Relaxed surfaces of SrCu2Si2 (I4/mmm)

Miller indices refer to the conventional cell with roughly a = 4.2 Å, c = 10.0 Å. A slab's termination, or an adsorbate's site, needn't be the most stable one. Unless it was free, the lattice is the bulk crystal's, which may come from another functional.

A (100) slab (12 Cu, 12 Si and 6 Sr atoms), relaxed in r2SCAN:
30
Lattice="4.1775 0 0 0 9.8852 0 0 0 25.8439" pbc="T T F"
Sr 0 0 7.576
Si 0 3.733 7.613
Si 0 6.152 7.613
Cu 2.089 2.645 7.928
Cu 2.089 7.24 7.928
Si 2.089 1.216 9.769
Cu 0 2.475 9.752
Sr 2.089 4.943 9.817
Cu 0 7.41 9.752
Si 2.089 8.669 9.769
Sr 0 0 11.87
Cu 2.089 2.463 11.881
Si 0 3.714 11.876
Si 0 6.172 11.876
Cu 2.089 7.422 11.881
Si 2.089 1.229 13.968
Cu 0 2.48 13.963
Sr 2.089 4.943 13.974
Cu 0 7.406 13.963
Si 2.089 8.656 13.968
Sr 0 0 16.026
Cu 2.089 2.468 16.092
Si 0 3.726 16.075
Si 0 6.159 16.075
Cu 2.089 7.417 16.092
Cu 0 2.297 17.915
Cu 0 7.588 17.915
Si 2.089 1.209 18.23
Si 2.089 8.676 18.23
Sr 2.089 4.943 18.268

A (213) slab (28 Cu, 28 Si and 14 Sr atoms), relaxed in r2SCAN:
70
Lattice="9.3413 0 0 -1.8683 11.3635 0 0 0 26.7764" pbc="T T F"
Sr -1.822 11.222 7.709
Si 2.708 1.519 7.928
Si 1.763 7.19 8.025
Cu 1.003 3.049 8.443
Cu 0.126 8.767 8.502
Cu 3.389 3.446 9.119
Si 1.752 5.178 9.129
Sr 4.691 6.565 9.145
Cu 2.499 9.126 9.144
Sr 5.57 0.91 9.201
Si 0.891 10.892 9.172
Si 8.341 2.4 9.422
Si 7.453 8.161 9.443
Cu 6.708 3.966 10.03
Cu 5.734 9.649 10.003
Cu -0.12 4.437 10.445
Cu -0.978 10.137 10.581
Si 8.396 0.367 10.714
Si 7.47 6.084 10.664
Sr 1.832 1.797 11.064
Si 4.696 3.369 11.067
Sr 0.909 7.459 11.109
Si 3.762 9.026 11.105
Cu 2.852 4.916 11.307
Cu 1.912 10.587 11.343
Cu 5.66 5.368 12.092
Cu 4.692 11.045 12.126
Si 4.692 1.22 12.332
Si 3.787 6.883 12.351
Sr 7.471 2.731 12.633
Si 0.923 4.328 12.716
Sr 6.548 8.411 12.655
Si 0.013 9.984 12.793
Cu 8.325 5.815 12.93
Cu 9.286 0.122 12.963
Cu 2.858 0.646 13.813
Cu 1.951 6.317 13.847
Si 0.921 2.148 13.983
Sr 3.727 3.721 14.121
Si 0.011 7.804 14.06
Sr 2.804 9.401 14.143
Si 6.488 5.249 14.425
Si 5.584 10.912 14.445
Cu 5.583 1.087 14.65
Cu 4.616 6.764 14.685
Cu 8.363 1.545 15.434
Cu 7.424 7.216 15.47
Si 6.513 3.106 15.671
Sr 0.025 4.673 15.668
Si 5.58 8.763 15.709
Sr -0.898 10.335 15.712
Si 3.748 0.401 16.062
Si 2.805 6.048 16.112
Cu 1.912 1.995 16.195
Cu 1.054 7.695 16.332
Cu 3.567 8.166 16.747
Cu 4.541 2.483 16.774
Si 2.822 3.971 17.333
Si 1.934 9.732 17.355
Si 0.043 1.24 17.604
Cu 7.776 3.007 17.632
Sr 5.584 5.567 17.631
Si -0.818 6.954 17.647
Sr 4.706 11.222 17.575
Cu 6.887 8.686 17.658
Cu 0.808 3.365 18.274
Cu -0.069 9.083 18.334
Si 8.513 4.942 18.751
Si 7.567 10.613 18.848
Sr 2.757 0.91 19.067

A (301) slab (32 Cu, 32 Si and 16 Sr atoms), relaxed in r2SCAN:
80
Lattice="8.3551 0 0 -2.0888 14.9742 0 0 0 26.4312" pbc="T T F"
Sr 0.006 0.235 7.671
Si 0.003 3.714 8.161
Si 4.176 3.859 8.222
Cu 2.121 2.668 8.392
Cu 6.235 2.67 8.388
Si 0 6.111 8.485
Si 4.178 6.214 8.508
Cu 2.063 7.154 8.946
Cu 6.292 7.157 8.949
Sr 4.176 9.726 8.946
Sr 0.002 9.759 8.945
Si 0.016 13.454 9.453
Si 4.164 13.454 9.45
Cu 6.267 12.384 9.602
Cu 2.091 12.352 9.656
Si 2.116 0.887 9.929
Si 6.239 0.882 9.917
Cu 4.18 2.159 9.971
Cu -0.002 2.152 10.116
Sr 2.08 4.64 10.54
Sr 6.276 4.638 10.536
Cu -0.004 7.067 10.793
Cu 4.184 7.069 10.861
Si 2.087 8.274 10.986
Si 6.27 8.299 10.979
Si 6.265 10.718 11.25
Si 2.091 10.677 11.269
Cu 0.01 11.946 11.404
Cu 4.167 11.945 11.406
Sr 2.089 14.434 11.826
Sr 6.266 14.428 11.843
Cu 2.093 1.869 12.178
Cu 6.264 1.871 12.156
Si 0.001 3.106 12.379
Si 4.177 3.106 12.358
Si 0 5.547 12.75
Si 4.178 5.53 12.763
Cu 2.095 6.764 12.928
Cu 6.26 6.769 12.907
Sr -0.006 9.201 13.212
Sr 4.184 9.21 13.22
Cu 2.083 11.648 13.503
Cu 6.273 11.643 13.524
Si -0.001 12.882 13.669
Si 4.177 12.864 13.681
Si 2.089 0.332 14.073
Si 6.265 0.332 14.052
Cu 0.002 1.566 14.276
Cu 4.174 1.568 14.253
Sr 2.088 3.978 14.605
Sr 6.267 3.983 14.588
Cu 0.011 6.466 15.026
Cu 4.167 6.465 15.027
Si 2.087 7.735 15.162
Si 6.268 7.694 15.182
Si 2.091 10.137 15.445
Si 6.263 10.113 15.452
Cu -0.007 11.342 15.57
Cu 4.182 11.345 15.639
Sr 2.097 13.772 15.892
Sr 6.257 13.774 15.895
Cu 6.269 1.286 16.316
Cu 2.087 1.278 16.46
Si 0.027 2.556 16.514
Si 4.15 2.55 16.503
Cu 6.265 6.028 16.829
Cu 2.087 6.059 16.775
Si 0.014 4.957 16.981
Si 4.161 4.958 16.978
Sr 0.001 8.685 17.485
Sr 4.175 8.652 17.487
Cu 2.115 11.258 17.485
Cu 6.241 11.255 17.482
Si -0.001 12.198 17.923
Si 4.178 12.301 17.946
Cu 0.031 0.767 18.043
Cu 4.145 0.769 18.039
Si 0.001 14.552 18.21
Si 4.175 14.698 18.27
Sr 6.26 3.202 18.76

A (301) slab (16 Cu, 16 Si and 8 Sr atoms), relaxed in r2SCAN with the first 16 atoms held:
40
Lattice="4.1775 0 0 -2.0888 14.9742 0 0 0 26.0865" pbc="T T F"
Si 2.089 8.278 10.976
Si 2.089 10.716 11.319
Cu 0 11.944 11.492
Sr 2.089 14.391 11.837
Cu 2.089 1.864 12.181
Si 0 3.092 12.354
Si 0 5.531 12.698
Cu 2.089 6.759 12.871
Sr 0 9.206 13.216
Cu 2.089 11.653 13.56
Si 0 12.881 13.733
Si 2.089 0.345 14.077
Cu 0 1.573 14.25
Sr 2.089 4.02 14.595
Cu 0 6.467 14.939
Si 2.089 7.695 15.112
Sr 0 0.208 7.698
Si 0 3.709 8.151
Cu 2.089 2.603 8.322
Si 0 6.108 8.461
Cu 2.088 7.128 8.935
Sr 0 9.774 8.988
Si -0.001 13.417 9.417
Cu 2.088 12.349 9.654
Si 2.089 0.89 9.937
Cu -0.001 2.155 10.121
Sr 2.089 4.606 10.503
Cu 0 7.06 10.767
Si 2.089 10.1 15.465
Cu 0 11.328 15.623
Sr 2.088 13.789 15.923
Cu 2.088 1.32 16.436
Si -0.001 2.584 16.522
Cu 2.088 6.059 16.759
Si 0.001 4.974 16.93
Sr 0 8.601 17.476
Cu 2.087 11.239 17.481
Si -0.001 12.243 17.938
Cu -0.002 0.785 18.033
Si -0.002 14.606 18.206

A (111) slab (32 Cu, 32 Si and 16 Sr atoms), relaxed in r2SCAN:
80
Lattice="5.9079 0 0 0 20.6342 0 0 0 26.7212" pbc="T T F"
Si 0 3.401 8.025
Cu 1.594 7.284 8.042
Cu 4.314 7.284 8.042
Sr 2.954 4.461 8.083
Si 2.954 14.053 8.148
Sr 0 15.256 8.349
Si 0 5.713 8.567
Si 2.954 16.144 9.061
Cu 1.251 1.957 9.361
Cu 4.657 1.957 9.361
Cu 1.678 12.496 9.362
Cu 4.23 12.496 9.362
Si 2.954 8.437 9.458
Sr 0 9.652 9.609
Sr 2.954 19.678 9.632
Si 0 18.549 9.65
Si 0 0.154 10.223
Si 2.954 10.703 10.21
Cu 1.482 6.682 10.46
Cu 4.425 6.682 10.46
Cu 1.463 17.009 10.655
Cu 4.445 17.009 10.655
Si 2.954 2.675 10.769
Si 0 13.052 10.897
Sr 0 3.967 11.237
Si 2.954 5.043 11.43
Sr 2.954 14.274 11.462
Si 0 15.392 11.649
Cu 1.506 1.066 11.888
Cu 4.402 1.066 11.888
Cu 1.49 11.431 11.973
Cu 4.418 11.431 11.973
Si 0 7.458 12.163
Si 2.954 17.765 12.378
Sr 2.954 8.645 12.603
Sr 0 18.958 12.778
Si 0 9.795 12.915
Si 2.954 20.136 13.05
Cu 1.528 5.834 13.231
Cu 4.38 5.834 13.231
Cu 1.426 16.153 13.49
Cu 4.482 16.153 13.49
Si 0 1.851 13.671
Si 2.954 12.192 13.806
Sr 2.954 3.028 13.943
Sr 0 13.342 14.118
Si 0 4.221 14.343
Si 2.954 14.529 14.558
Cu 1.464 10.555 14.748
Cu 4.444 10.555 14.748
Cu 1.448 0.287 14.833
Cu 4.46 0.287 14.833
Si 2.954 6.594 15.072
Sr 0 7.713 15.26
Si 0 16.944 15.291
Sr 2.954 18.02 15.484
Si 2.954 8.935 15.824
Si 0 19.312 15.952
Cu 1.491 4.978 16.066
Cu 4.417 4.978 16.066
Cu 1.472 15.305 16.262
Cu 4.436 15.305 16.262
Si 2.954 1.199 16.499
Si 0 11.283 16.511
Sr 0 2.309 17.089
Si 2.954 3.438 17.071
Sr 2.954 12.335 17.112
Si 0 13.549 17.263
Cu 1.276 9.491 17.359
Cu 4.632 9.491 17.359
Cu 1.703 20.03 17.36
Cu 4.205 20.03 17.36
Si 0 5.842 17.66
Si 2.954 16.274 18.155
Sr 2.954 6.73 18.372
Si 0 7.934 18.573
Sr 0 17.525 18.638
Cu 1.36 14.703 18.679
Cu 4.548 14.703 18.679
Si 2.954 18.586 18.696

A (213) slab (14 Cu, 14 Si and 7 Sr atoms), relaxed in r2SCAN with the first 13 atoms held:
35
Lattice="5.758 0 0 1.5154 9.2175 0 0 0 26.571" pbc="T T F"
Si 3.186 5.156 11.156
Cu 1.364 3.562 11.357
Cu 1.364 6.402 12.169
Si 5.299 4.809 12.37
Sr 4.243 7.823 12.576
Si 1.67 1.619 12.781
Cu 5.606 0.025 12.982
Cu 5.606 2.865 13.795
Si 3.784 1.271 13.995
Sr 2.727 4.285 14.201
Si 1.67 7.299 14.406
Cu 5.606 5.705 14.607
Cu 5.606 8.545 15.42
Sr 0.094 0.034 7.725
Si 4.693 2.952 7.93
Cu 2.901 1.529 8.449
Cu 2.912 3.957 9.141
Si 0.928 2.641 9.154
Sr 5.742 5.642 9.242
Si 4.657 8.63 9.395
Cu 2.887 7.184 9.978
Cu 1.338 0.669 10.547
Si 6.733 8.33 10.697
Sr 4.274 2.097 11.058
Sr 1.176 0.798 15.7
Si 3.784 6.948 15.692
Si 5.968 3.76 16.038
Cu 4.094 2.261 16.282
Cu 4.032 4.858 16.754
Si 2.222 3.445 17.277
Si 4.553 0.316 17.622
Sr 1.178 6.437 17.625
Cu 4.086 8.215 17.638
Cu 2.586 1.408 18.299
Si 0.769 0.031 18.759

A (111) slab (16 Cu, 16 Si and 8 Sr atoms), relaxed in r2SCAN with the first 15 atoms held:
40
Lattice="5.9079 0 0 -2.954 10.3171 0 0 0 26.3661" pbc="T T F"
Sr 0 3.89 11.238
Si 2.954 5.069 11.59
Cu 1.477 1.099 11.945
Cu 4.431 1.099 11.945
Si 0 7.446 12.301
Sr 2.954 8.626 12.653
Si 0 9.805 13.006
Cu -1.477 5.835 13.361
Cu 1.477 5.835 13.361
Si 0 1.865 13.716
Sr 2.954 3.044 14.068
Si 0 4.224 14.421
Cu 1.477 0.253 14.776
Cu 4.431 0.253 14.776
Si 2.954 6.6 15.131
Si 0.001 3.437 8.008
Sr 2.955 4.486 8.125
Cu -1.602 7.261 8.103
Cu 1.603 7.26 8.103
Si 0 5.725 8.666
Cu 1.282 2.024 9.348
Cu 4.626 2.025 9.348
Si 2.954 8.343 9.565
Sr 0 9.561 9.676
Si 0 0.287 10.24
Cu -1.445 6.649 10.559
Cu 1.447 6.648 10.559
Si 2.954 2.702 10.849
Sr 0 7.731 15.355
Si 2.954 8.964 15.881
Cu 1.505 4.964 16.178
Cu 4.401 4.964 16.177
Si 2.954 1.111 16.531
Sr 0 2.247 17.108
Si 2.954 3.367 17.161
Cu -1.267 9.605 17.365
Cu 1.267 9.605 17.365
Si -0.001 5.868 17.758
Sr 2.954 6.818 18.42
Si -0.001 8.01 18.559
